Relaxed structures: Pm-3m Ca3SnO(100) on P42/ncm AuBr(001)

4 cells of Ca3SnO(100) on 5 of AuBr(001), with [010] along [120]; the film is strained by −2.7% and −2.7% in the plane and +2.0% along its normal. The learned potential PET-MAD placed the film on the substrate, for up to three pairs of terminations. DFT then relaxed up to 6 Å on each side of the interface, with the rest of the substrate held and the rest of the film rigid, and the same atoms of each slab alone.

The interface (30 Au, 30 Br, 60 Ca, 20 O and 20 Sn atoms), relaxed in r2SCAN+rVV10:
160
Lattice="4.1836 8.3673 0 -8.3673 4.1836 0 0 0 57.6" pbc="T T F"
Br 0.002 2.089 7.161
Br -4.181 6.273 7.161
Br 0.002 6.273 7.161
Br -4.181 10.457 7.161
Br 0.002 10.457 7.161
Au -5.226 3.131 9.155
Au -1.042 3.131 9.155
Au -7.319 5.225 9.153
Au -3.136 5.225 9.153
Au 1.048 5.225 9.153
Au -5.226 7.314 9.155
Au -1.042 7.314 9.155
Au 3.141 7.314 9.155
Au -3.136 9.409 9.153
Au 1.048 9.409 9.153
Br -6.273 4.176 11.14
Br -2.089 4.176 11.14
Br -6.273 8.36 11.14
Br -2.089 8.36 11.14
Br 2.095 8.36 11.14
Br -4.184 2.092 13.442
Br 0 2.092 13.442
Br -4.184 6.276 13.442
Br 0 6.276 13.442
Br -4.184 10.459 13.442
Au -1.046 1.046 15.428
Au -3.138 3.138 15.428
Au 1.046 3.138 15.428
Au -5.23 5.23 15.428
Au -1.046 5.23 15.428
Au -3.138 7.321 15.428
Au 1.046 7.321 15.428
Au -5.23 9.413 15.428
Au -1.046 9.413 15.428
Au -3.138 11.505 15.428
Br -6.276 4.184 17.414
Br -2.092 4.184 17.414
Br 2.092 4.184 17.414
Br -2.092 8.367 17.414
Br 2.092 8.367 17.414
Br -4.473 2.42 19.569
Br -4.012 10.089 19.885
Br 0.35 2.287 20.216
Br -2.91 5.878 20.414
Au -1.45 3.888 20.666
Br 0.682 6.266 21.143
Au -3.086 1.692 21.382
Au 3.498 7.315 21.67
Au -6.792 4.683 21.808
Au -4.672 6.394 22.103
Au -0.824 8.172 22.221
Au -1.607 10.723 22.343
Au 2.26 4.635 22.417
Au -3.409 8.749 22.606
Br 2.438 9.061 23.194
Au -6.505 6.523 23.872
Br -0.867 5.667 24.302
Ca -3.084 7.307 25.108
Br -4.017 4.317 25.238
Ca -2.051 10.829 25.194
Ca 0.472 8.011 25.433
Br -4.924 10.74 25.355
Br 0.092 2.051 25.666
Ca 1.347 4.63 25.702
O -1.558 8.771 25.929
O 0.794 6.34 27.046
Ca -3.672 4.399 28.014
Ca -1.572 8.741 28.124
Ca 2.685 6.68 28.203
Ca 0.575 2.23 28.415
Sn -4.721 7.621 28.416
Sn -0.478 5.528 28.522
Sn -2.579 1.35 28.63
Sn -6.705 3.417 28.68
Ca -2.578 6.618 30.835
Ca -4.624 2.393 30.916
O 0.596 2.388 30.923
Ca -1.5 3.445 30.889
Ca 1.681 4.472 30.897
Ca -5.654 5.518 30.908
Ca 0.579 7.632 30.947
Ca -3.593 9.715 30.903
Ca -0.464 0.285 30.951
O -3.552 4.51 30.96
O 2.674 6.572 30.962
O -1.516 8.671 30.995
Sn -2.542 1.349 33.349
Ca 0.595 2.396 33.349
Sn -6.726 3.441 33.349
Ca -3.588 4.487 33.349
Sn -0.451 5.533 33.349
Ca 2.687 6.579 33.349
Sn -4.634 7.625 33.349
Ca -1.497 8.671 33.349
Ca -0.451 0.304 35.801
Ca -4.634 2.396 35.801
O 0.595 2.396 35.801
Ca -1.497 3.441 35.801
O -3.588 4.487 35.801
Ca 1.641 4.487 35.801
Ca -5.68 5.533 35.801
Ca -2.542 6.579 35.801
O 2.687 6.579 35.801
Ca 0.595 7.625 35.801
O -1.497 8.671 35.801
Ca -3.588 9.717 35.801
Sn -2.542 1.349 38.254
Ca 0.595 2.396 38.254
Sn -6.726 3.441 38.254
Ca -3.588 4.487 38.254
Sn -0.451 5.533 38.254
Ca 2.687 6.579 38.254
Sn -4.634 7.625 38.254
Ca -1.497 8.671 38.254
Ca -0.451 0.304 40.706
Ca -4.634 2.396 40.706
O 0.595 2.396 40.706
Ca -1.497 3.441 40.706
O -3.588 4.487 40.706
Ca 1.641 4.487 40.706
Ca -5.68 5.533 40.706
Ca -2.542 6.579 40.706
O 2.687 6.579 40.706
Ca 0.595 7.625 40.706
O -1.497 8.671 40.706
Ca -3.588 9.717 40.706
Sn -2.542 1.349 43.158
Ca 0.595 2.396 43.158
Sn -6.726 3.441 43.158
Ca -3.588 4.487 43.158
Sn -0.451 5.533 43.158
Ca 2.687 6.579 43.158
Sn -4.634 7.625 43.158
Ca -1.497 8.671 43.158
Ca 1.641 4.487 45.516
Ca -2.543 6.579 45.516
O 0.584 2.376 45.558
Ca -1.503 3.432 45.591
O -3.6 4.468 45.558
Ca -5.686 5.523 45.591
O 2.694 6.599 45.622
Ca 0.599 7.636 45.618
O -1.489 8.691 45.622
Ca -3.584 9.728 45.618
Ca -0.45 0.305 45.695
Ca -4.634 2.397 45.695
Sn -0.443 5.55 47.854
Sn -4.627 7.641 47.854
Ca 0.686 2.581 48.052
Ca -3.497 4.673 48.052
Ca 2.593 6.394 48.093
Ca -1.59 8.486 48.093
Sn -2.545 1.348 48.204
Sn -6.729 3.44 48.204
Ca -0.364 0.481 50.369
O 0.576 2.37 50.381
Ca -4.547 2.573 50.369
Ca -1.261 3.922 50.372
O -3.608 4.462 50.381
Ca -5.444 6.014 50.372

The strained slab of Pm-3m Ca3SnO(100) alone (60 Ca, 20 O and 20 Sn atoms), relaxed in r2SCAN+rVV10:
100
Lattice="4.1836 8.3673 0 -8.3673 4.1836 0 0 0 38.4" pbc="T T F"
O 2.667 6.559 7.093
Ca 0.823 8.1 7.135
O -1.517 8.65 7.093
Ca -3.36 10.191 7.135
Ca 1.724 4.673 7.175
Ca -2.46 6.765 7.175
Sn -0.469 5.516 9.29
Sn -4.652 7.608 9.29
Ca 0.487 2.197 9.381
Ca -3.697 4.288 9.381
Ca 2.776 6.776 9.416
Ca -1.408 8.867 9.416
Sn -2.54 1.372 9.637
Sn -6.724 3.464 9.637
Ca 1.63 4.483 11.768
Ca -2.553 6.575 11.768
Ca -0.459 0.305 11.945
Ca -4.642 2.397 11.945
O 0.593 2.409 11.856
Ca -1.505 3.441 11.853
O -3.59 4.501 11.856
Ca -5.689 5.533 11.853
O 2.669 6.56 11.894
Ca 0.585 7.622 11.875
O -1.515 8.652 11.894
Ca -3.598 9.714 11.875
Sn -2.551 1.348 14.296
Ca 0.586 2.394 14.296
Sn -6.735 3.44 14.296
Ca -3.597 4.485 14.296
Sn -0.46 5.531 14.296
Ca 2.678 6.577 14.296
Sn -4.643 7.623 14.296
Ca -1.505 8.669 14.296
Ca -0.46 0.302 16.748
Ca -4.643 2.394 16.748
O 0.586 2.394 16.748
Ca -1.505 3.439 16.748
O -3.597 4.485 16.748
Ca 1.632 4.485 16.748
Ca -5.689 5.531 16.748
Ca -2.551 6.577 16.748
O 2.678 6.577 16.748
Ca 0.586 7.623 16.748
O -1.505 8.669 16.748
Ca -3.597 9.715 16.748
Sn -2.551 1.348 19.201
Ca 0.586 2.394 19.201
Sn -6.735 3.44 19.201
Ca -3.597 4.485 19.201
Sn -0.46 5.531 19.201
Ca 2.678 6.577 19.201
Sn -4.643 7.623 19.201
Ca -1.505 8.669 19.201
Ca -0.46 0.302 21.653
Ca -4.643 2.394 21.653
O 0.586 2.394 21.653
Ca -1.505 3.439 21.653
O -3.597 4.485 21.653
Ca 1.632 4.485 21.653
Ca -5.689 5.531 21.653
Ca -2.551 6.577 21.653
O 2.678 6.577 21.653
Ca 0.586 7.623 21.653
O -1.505 8.669 21.653
Ca -3.597 9.715 21.653
Sn -2.551 1.348 24.105
Ca 0.586 2.394 24.105
Sn -6.735 3.44 24.105
Ca -3.597 4.485 24.105
Sn -0.46 5.531 24.105
Ca 2.678 6.577 24.105
Sn -4.643 7.623 24.105
Ca -1.505 8.669 24.105
O 0.575 2.374 26.505
Ca -1.512 3.43 26.538
O -3.609 4.466 26.505
Ca 1.632 4.485 26.463
Ca -5.695 5.521 26.538
Ca -2.552 6.577 26.463
Ca -0.459 0.303 26.643
Ca -4.643 2.395 26.643
O 2.686 6.597 26.569
Ca 0.59 7.635 26.565
O -1.498 8.689 26.569
Ca -3.593 9.726 26.565
Sn -0.452 5.548 28.801
Sn -4.636 7.64 28.801
Ca 0.677 2.579 28.999
Ca -3.506 4.671 28.999
Ca 2.584 6.392 29.041
Ca -1.599 8.484 29.041
Sn -2.554 1.346 29.151
Sn -6.738 3.438 29.151
Ca -0.373 0.479 31.316
O 0.567 2.368 31.328
Ca -4.556 2.571 31.316
Ca -1.27 3.92 31.319
O -3.617 4.46 31.328
Ca -5.453 6.012 31.319
